Relaxed point defects in GeS (Pnma)

Each is one defect in a periodic cell, named by the atoms that it adds and removes. Nearby atoms may have rearranged, and its site needn't be the most stable one. Unless it was free, the lattice is the bulk crystal's, which may come from another functional.

One interstitial H atom (Ge24HS24, charge +1), loosely relaxed in r2SCAN+rVV10:
49
Lattice="0 -3.6045 -8.848 0 -10.8135 0 -10.5729 0 -4.424" pbc="T T T"
S -9.065 -11.723 -11.183
S -8.947 -8.127 -11.172
S -8.958 -4.522 -11.174
H -5.858 -11.702 -11.13
Ge -6.608 -8.087 -10.559
Ge -6.619 -4.513 -10.564
Ge -7.051 -11.727 -10.206
Ge -1.306 -8.154 -9.389
Ge -1.3 -4.54 -9.385
S -6.949 -6.303 -8.959
S -7.008 -9.91 -8.896
S -7.003 -2.721 -8.877
S -3.642 -11.772 -8.812
S -3.644 -8.176 -8.802
S -3.637 -4.56 -8.814
Ge -9.289 -6.325 -8.298
Ge -9.424 -9.917 -8.185
Ge -9.431 -2.74 -8.165
Ge -3.961 -9.985 -7.214
Ge -3.974 -6.37 -7.229
Ge -3.959 -2.764 -7.227
S -8.915 -8.105 -6.693
S -8.924 -4.545 -6.678
S -8.954 -11.724 -6.637
S -1.627 -9.962 -6.577
S -1.631 -6.347 -6.595
S -1.628 -2.74 -6.582
Ge -6.565 -11.711 -6.039
Ge -6.557 -8.101 -6.05
Ge -6.548 -4.498 -6.048
Ge -1.313 -11.757 -4.989
Ge -1.28 -8.142 -5.013
Ge -1.283 -4.547 -5.014
S -6.917 -9.906 -4.466
S -6.891 -6.309 -4.461
S -6.905 -2.705 -4.461
S -3.633 -11.782 -4.372
S -3.6 -8.172 -4.383
S -3.61 -4.563 -4.381
Ge -9.267 -9.99 -3.957
Ge -9.253 -6.265 -3.96
Ge -9.274 -2.723 -3.917
Ge -3.921 -9.985 -2.794
Ge -3.915 -6.366 -2.8
Ge -3.948 -2.781 -2.794
S -1.594 -9.955 -2.142
S -1.601 -6.345 -2.144
S -1.611 -2.746 -2.129
Ge -1.303 -8.138 -0.547

One interstitial H atom (Ge24HS24, charge -1), relaxed in r2SCAN+rVV10:
49
Lattice="0 -3.6045 -8.848 0 -10.8135 0 -10.5729 0 -4.424" pbc="T T T"
S -8.923 -11.707 -11.165
S -8.919 -8.111 -11.171
S -8.943 -4.502 -11.156
Ge -6.576 -11.697 -10.513
Ge -6.574 -8.057 -10.513
Ge -6.592 -4.476 -10.493
Ge -1.358 -8.11 -9.384
Ge -1.395 -11.723 -9.28
Ge -1.46 -4.544 -9.085
S -6.897 -9.881 -8.921
S -6.978 -6.287 -8.919
S -6.959 -2.678 -8.923
S -3.752 -11.715 -8.794
S -3.719 -8.137 -8.824
S -3.84 -4.572 -8.803
Ge -9.204 -9.906 -8.308
Ge -9.334 -6.304 -8.31
Ge -9.323 -2.692 -8.313
Ge -4.014 -9.919 -7.216
Ge -4.017 -6.365 -7.192
Ge -4.038 -2.747 -7.194
S -8.932 -11.7 -6.722
S -1.637 -9.897 -6.741
S -8.944 -8.11 -6.716
S -1.69 -6.291 -6.721
S -8.945 -4.495 -6.729
S -1.724 -2.746 -6.724
Ge -6.596 -11.68 -6.078
Ge -6.595 -8.078 -6.082
Ge -6.599 -4.471 -6.09
Ge -1.31 -4.505 -5.179
Ge -1.283 -11.424 -4.906
Ge -1.283 -8.33 -4.943
S -6.942 -9.886 -4.486
S -6.921 -6.281 -4.498
S -6.945 -2.677 -4.504
S -3.596 -4.532 -4.4
S -3.605 -11.684 -4.328
S -3.606 -8.177 -4.326
H -1.372 -9.88 -4.115
Ge -9.281 -9.909 -3.891
Ge -9.267 -6.309 -3.903
Ge -9.287 -2.708 -3.893
Ge -3.928 -6.332 -2.807
Ge -3.903 -2.736 -2.796
Ge -4.004 -9.937 -2.697
S -1.637 -6.339 -2.119
S -1.631 -2.686 -2.074
S -1.724 -9.972 -1.869

One interstitial H atom (Ge24HS24, atomic moments summing to 0.7 μB), loosely relaxed in r2SCAN+rVV10:
49
Lattice="0 -3.6045 -8.848 0 -10.8135 0 -10.5729 0 -4.424" pbc="T T T"
S -8.929 -11.705 -11.16
S -8.934 -8.133 -11.161
S -8.978 -4.511 -11.157
Ge -6.578 -11.718 -10.523
Ge -6.584 -8.051 -10.529
Ge -6.64 -4.488 -10.516
Ge -1.396 -11.7 -9.257
Ge -1.357 -8.099 -9.338
Ge -1.392 -4.522 -9.203
S -6.819 -9.89 -8.928
S -3.742 -8.083 -8.853
S -6.996 -6.287 -8.926
S -6.98 -2.694 -8.934
S -3.774 -11.746 -8.829
S -3.759 -4.543 -8.781
Ge -9.132 -9.91 -8.315
Ge -9.324 -6.341 -8.288
Ge -9.32 -2.681 -8.301
Ge -4.2 -9.911 -7.316
Ge -4.054 -6.342 -7.194
Ge -4.082 -2.726 -7.196
S -1.804 -9.889 -6.775
S -8.911 -11.7 -6.712
S -8.906 -8.127 -6.699
S -8.974 -4.508 -6.737
S -1.701 -6.315 -6.615
S -1.726 -2.693 -6.614
Ge -6.596 -11.703 -6.059
Ge -6.577 -8.087 -6.055
Ge -6.627 -4.48 -6.107
Ge -1.396 -11.481 -5.064
Ge -1.3 -4.497 -5.069
Ge -1.371 -8.304 -5.049
S -6.928 -9.904 -4.472
S -6.912 -6.275 -4.493
S -6.954 -2.7 -4.501
S -3.61 -11.687 -4.301
H -1.072 -9.924 -4.291
S -3.61 -8.166 -4.28
S -3.587 -4.522 -4.322
Ge -9.272 -9.909 -3.899
Ge -9.247 -6.319 -3.909
Ge -9.292 -2.725 -3.887
Ge -3.947 -9.938 -2.664
Ge -3.931 -6.32 -2.739
Ge -3.899 -2.724 -2.728
S -1.632 -6.324 -2.066
S -1.6 -2.667 -2.07
S -1.652 -9.926 -1.934
